Relaxed point defects in Al2Ag2GeSn3S8 (P21)

Each is one defect in a periodic cell, named by the atoms that it adds and removes. Nearby atoms may have rearranged, and its site needn't be the most stable one. Unless it was free, the lattice is the bulk crystal's, which may come from another functional.

In in place of one Sn atom (Ag8Al8Ge4InS32Sn11, charge +1), relaxed in r2SCAN+rVV10:
64
Lattice="-6.0777 0 7.8986 -6.1409 0 -7.8879 0 -15.1575 0" pbc="T T T"
Ag -6.209 -10.112 -6.855
Ge -5.864 -6.383 -6.872
S -5.379 -1.467 -6.795
Sn -6.343 -14.338 -5.028
S -5.523 -4.853 -4.981
Al -5.996 -2.658 -4.987
S -8.297 -2.539 -4.944
S -6.999 -9.12 -4.692
S -5.317 -1.514 -3.166
S -4.002 -10.153 -2.952
Sn -2.812 -0.959 -2.974
Sn -8.83 -0.904 -2.979
Ag -3.164 -12.536 -2.916
Al -6.298 -10.245 -2.874
Sn -5.929 -6.727 -2.866
Ag -9.169 -12.457 -2.768
S -6.686 -12.466 -2.822
S -8.418 -6.124 -2.794
S -2.309 -6.104 -2.785
S -6.931 -9.054 -1.081
S -8.599 -2.754 -1.068
Ge -6.348 -14.039 -0.987
Sn -3.345 -8.511 -0.96
Al -9.035 -4.97 -0.967
S -2.443 -2.765 -1.022
Ag -6.067 -2.568 -0.974
Sn -9.461 -8.532 -0.93
S -11.336 -4.996 -0.877
Al -2.914 -4.972 -0.934
S -10.116 -13.715 -0.817
S -3.989 -13.684 -0.802
S -5.214 -4.984 -0.824
S -0.828 -12.584 0.772
S -2.087 -6.077 0.841
S -8.201 -6.038 0.83
Al -3.103 -12.512 0.908
Sn -8.935 -0.93 0.916
Sn -2.748 -0.909 0.909
Al -9.33 -12.636 1.014
S -9.769 -10.434 1.005
S -3.717 -10.367 0.983
Ag -6.251 -10.332 1.006
S -7 -12.807 1.055
Ge -5.841 -6.333 1.075
S -5.373 -1.26 1.163
S -9.929 -13.762 2.85
S -3.515 -13.603 2.846
In -5.869 -14.221 2.911
Sn -9.473 -8.595 2.937
Sn -3.375 -8.558 2.943
Ag -9.094 -5.003 2.946
Ag -2.974 -4.973 2.934
S -5.473 -4.746 2.944
S -8.288 -2.554 2.939
Al -6.012 -2.569 2.893
S -6.96 -9.155 3.135
S -5.361 -1.202 4.602
S -6.717 -12.613 4.852
Al -6.285 -10.337 4.908
S -4.002 -10.159 4.933
Sn -5.917 -6.754 5.012
S -6.921 -9.145 6.713
Ag -5.99 -2.552 6.753
Ge -6.339 -14.063 6.883

In in place of one Sn atom (Ag8Al8Ge4InS32Sn11, charge -3), relaxed in r2SCAN+rVV10:
64
Lattice="-6.0777 0 7.8986 -6.1409 0 -7.8879 0 -15.1575 0" pbc="T T T"
Ag -6.264 -10.153 -6.976
S -5.299 -1.366 -6.799
Ge -5.862 -6.334 -6.705
Sn -6.353 -14.288 -5.008
Al -5.915 -2.574 -5.013
S -5.465 -4.739 -4.94
S -8.217 -2.536 -4.938
S -6.952 -9.165 -4.756
S -5.209 -1.432 -3.204
Ag -9.25 -12.65 -3.006
S -3.917 -10.219 -2.981
Sn -2.636 -0.958 -2.981
Ag -3.122 -12.653 -2.917
S -6.729 -12.431 -2.891
Al -6.209 -10.224 -2.925
Sn -8.847 -0.999 -2.927
Sn -5.832 -6.887 -2.723
S -2.479 -6.262 -2.691
S -8.597 -6.221 -2.686
S -6.868 -8.941 -1.211
Sn -9.572 -8.316 -1.139
Sn -3.496 -8.309 -1.144
Ag -5.984 -2.641 -1.148
Ge -6.423 -13.975 -0.992
S -8.505 -2.822 -0.975
S -2.418 -2.827 -1.029
Al -9.052 -5.008 -0.872
Al -2.948 -5.007 -0.9
S -10.131 -13.669 -0.838
S -4.046 -13.691 -0.806
S -5.232 -5.056 -0.768
S -11.331 -5.035 -0.712
S -7.05 -12.57 0.815
S -0.927 -12.62 0.85
Al -9.329 -12.523 0.937
Ag -6.201 -10.127 0.934
S -8.187 -6.089 0.914
S -2.091 -6.061 0.904
Sn -2.815 -0.882 0.95
Al -3.243 -12.6 1.02
S -9.828 -10.374 0.981
S -3.697 -10.437 1.007
S -5.291 -1.5 1.042
Sn -8.813 -0.886 0.999
Ge -5.808 -6.374 1.144
S -3.822 -13.846 2.777
S -9.947 -13.685 2.779
In -6.484 -14.39 2.949
Sn -9.444 -8.617 2.907
Sn -3.339 -8.637 2.878
S -5.426 -4.806 2.923
Al -5.883 -2.638 2.871
Ag -9.038 -5.025 3.036
Ag -2.907 -4.966 3.033
S -8.191 -2.6 2.952
S -6.911 -9.134 3.153
S -5.196 -1.589 4.742
S -3.887 -10.209 4.913
Al -6.18 -10.185 5.004
S -6.699 -12.376 5.059
Sn -5.798 -6.855 5.207
S -6.841 -8.907 6.714
Ge -6.355 -13.959 6.841
Ag -5.988 -2.632 6.904

In in place of one Sn atom (Ag8Al8Ge4InS32Sn11, atomic moments summing to 0.6 μB), relaxed in r2SCAN+rVV10:
64
Lattice="-6.0777 0 7.8986 -6.1409 0 -7.8879 0 -15.1575 0" pbc="T T T"
Ge -5.809 -6.407 -6.852
Ag -6.236 -10.191 -6.844
S -5.436 -1.42 -6.804
Sn -6.343 -14.331 -5.005
S -5.464 -4.841 -4.991
Al -5.97 -2.648 -5.003
S -8.261 -2.588 -4.942
S -6.984 -9.083 -4.701
S -5.245 -1.499 -3.206
Sn -8.819 -0.962 -2.974
Sn -2.723 -0.962 -2.978
Ag -9.264 -12.565 -2.898
Ag -3.143 -12.569 -2.945
S -6.756 -12.423 -2.891
Al -6.288 -10.224 -2.891
S -3.989 -10.149 -2.936
Sn -5.883 -6.73 -2.87
S -8.358 -6.066 -2.759
S -2.26 -6.077 -2.8
S -6.91 -9.007 -1.104
Ag -5.965 -2.604 -1.053
Ge -6.406 -13.989 -1.023
S -2.422 -2.772 -1.02
S -8.487 -2.714 -0.989
Sn -9.434 -8.47 -0.925
Sn -3.329 -8.488 -0.936
Al -2.873 -4.971 -0.94
Al -8.971 -4.917 -0.92
S -10.106 -13.731 -0.802
S -4.04 -13.664 -0.841
S -11.27 -5.014 -0.835
S -5.171 -5.031 -0.834
S -0.909 -12.62 0.839
S -2.034 -6.08 0.833
S -7.012 -12.596 0.855
Al -3.211 -12.558 0.937
S -8.165 -6.044 0.857
In -9.028 -0.929 0.942
Sn -2.75 -0.92 0.942
Al -9.304 -12.563 0.955
S -9.797 -10.368 1.007
S -3.674 -10.354 1.003
Ag -6.191 -10.171 1.048
Ge -5.809 -6.402 1.051
S -5.281 -1.412 1.1
S -9.918 -13.714 2.787
S -3.826 -13.653 2.798
Sn -6.298 -14.327 2.873
Ag -2.946 -5.023 2.938
S -5.447 -4.83 2.906
Al -5.901 -2.622 2.888
S -8.191 -2.5 2.906
Sn -9.474 -8.557 2.969
Sn -3.365 -8.555 2.971
Ag -9.032 -4.899 2.956
S -6.953 -9.091 3.199
S -5.204 -1.488 4.703
S -6.711 -12.429 5.011
Al -6.253 -10.225 5.012
S -3.955 -10.142 4.972
Sn -5.856 -6.727 5.015
S -6.881 -9.006 6.793
Ag -5.984 -2.622 6.805
Ge -6.364 -14.004 6.862

In in place of one Sn atom (Ag16Al16Ge8InS64Sn23, charge -1), relaxed in r2SCAN+rVV10:
128
Lattice="-12.187 0 7.9039 -12.2502 0 -7.8825 0 -15.1575 0" pbc="T T T"
S -13.194 -12.608 -7.07
Ag -12.39 -10.187 -6.849
Ge -11.937 -6.398 -6.83
S -11.394 -1.414 -6.753
S -16.09 -13.682 -5.108
S -10.005 -13.644 -5.131
Sn -12.469 -14.337 -5.037
S -11.592 -4.835 -4.964
Al -12.041 -2.621 -4.977
S -8.232 -2.611 -4.954
Sn -15.637 -8.562 -4.915
Sn -9.526 -8.552 -4.915
Ag -15.182 -4.979 -4.943
Ag -9.082 -5.007 -4.946
S -14.336 -2.577 -4.948
S -13.108 -9.076 -4.699
S -5.238 -1.611 -3.155
S -17.461 -1.5 -3.178
S -11.323 -1.453 -3.199
Sn -8.747 -0.931 -3.008
Ag -15.404 -12.588 -2.917
Ag -9.291 -12.585 -2.941
S -18.998 -12.423 -2.93
S -12.891 -12.428 -2.909
S -6.792 -12.374 -2.871
Al -18.528 -10.229 -2.904
S -16.234 -10.164 -2.924
Al -12.413 -10.234 -2.896
S -10.122 -10.153 -2.926
Al -6.308 -10.199 -2.872
Sn -18.118 -6.753 -2.859
Sn -12.007 -6.735 -2.865
Sn -5.89 -6.738 -2.866
Sn -14.932 -1.001 -2.936
S -14.499 -6.134 -2.778
S -8.38 -6.106 -2.765
Ge -6.418 -13.952 -1.075
S -19.15 -9.011 -1.118
S -13.039 -9.021 -1.109
S -6.927 -8.975 -1.092
Ag -18.208 -2.65 -1.079
Ag -12.066 -2.576 -1.072
Ge -18.661 -13.964 -1.015
Ge -12.524 -13.996 -1.045
S -20.728 -2.786 -0.97
S -14.589 -2.81 -1.013
S -8.518 -2.789 -1
S -2.376 -2.8 -0.981
Ag -5.999 -2.639 -0.993
S -4.054 -13.658 -0.86
Sn -21.685 -8.491 -0.93
Sn -15.573 -8.529 -0.912
Sn -9.468 -8.492 -0.929
Sn -3.351 -8.503 -0.941
Al -21.203 -4.974 -0.92
Al -15.092 -4.988 -0.937
Al -8.987 -4.975 -0.917
Al -2.871 -4.983 -0.919
S -22.397 -13.666 -0.839
S -16.291 -13.669 -0.819
S -10.163 -13.674 -0.838
S -17.386 -5.064 -0.829
S -11.285 -5.025 -0.83
S -5.164 -5.05 -0.817
S -19.296 -12.561 0.794
S -13.153 -12.618 0.84
S -7.047 -12.61 0.845
S -14.277 -6.098 0.849
Al -9.339 -12.566 0.941
Al -3.233 -12.563 0.923
Al -21.56 -12.532 0.916
S -20.39 -6.107 0.853
S -8.17 -6.105 0.856
S -2.05 -6.109 0.851
Sn -8.862 -0.938 0.932
Sn -2.745 -0.932 0.936
Al -15.457 -12.606 0.989
S -15.92 -10.392 1.042
S -9.816 -10.368 1.007
S -3.708 -10.364 1.005
S -22.052 -10.334 1.018
Ag -12.344 -10.199 1.046
Ag -6.235 -10.194 1.035
Sn -21.013 -0.885 1.015
Sn -15.012 -0.904 0.961
Ag -18.449 -10.172 1.056
Ge -18.025 -6.441 1.057
Ge -11.916 -6.403 1.054
Ge -5.806 -6.419 1.067
S -17.491 -1.546 1.085
S -11.392 -1.446 1.118
S -5.277 -1.44 1.12
S -16.067 -13.79 2.772
S -9.953 -13.687 2.782
In -18.717 -14.394 2.928
Sn -12.44 -14.31 2.867
Sn -6.327 -14.312 2.871
Ag -15.158 -4.981 2.946
Ag -9.044 -4.979 2.944
S -17.672 -4.888 2.918
S -11.556 -4.844 2.922
S -5.442 -4.846 2.921
Al -18.125 -2.674 2.903
S -14.314 -2.572 2.947
Al -12.027 -2.64 2.911
S -8.203 -2.575 2.944
Al -5.913 -2.645 2.904
Sn -15.607 -8.577 2.974
Sn -9.5 -8.565 2.967
S -19.181 -9.058 3.207
S -13.071 -9.069 3.184
S -6.971 -9.072 3.176
S -11.325 -1.506 4.721
Ag -15.397 -12.6 4.886
Sn -14.935 -0.99 4.94
Ag -9.256 -12.576 4.951
S -12.871 -12.42 4.969
S -16.199 -10.161 4.977
Al -12.387 -10.228 4.989
S -10.097 -10.16 4.962
Sn -11.979 -6.734 5.034
Sn -8.802 -0.99 4.953
S -14.463 -6.101 5.126
S -8.351 -6.103 5.115
Ge -12.501 -13.987 6.833
S -13.007 -9.012 6.776
Ag -12.038 -2.578 6.892
S -11.25 -5.024 7.067
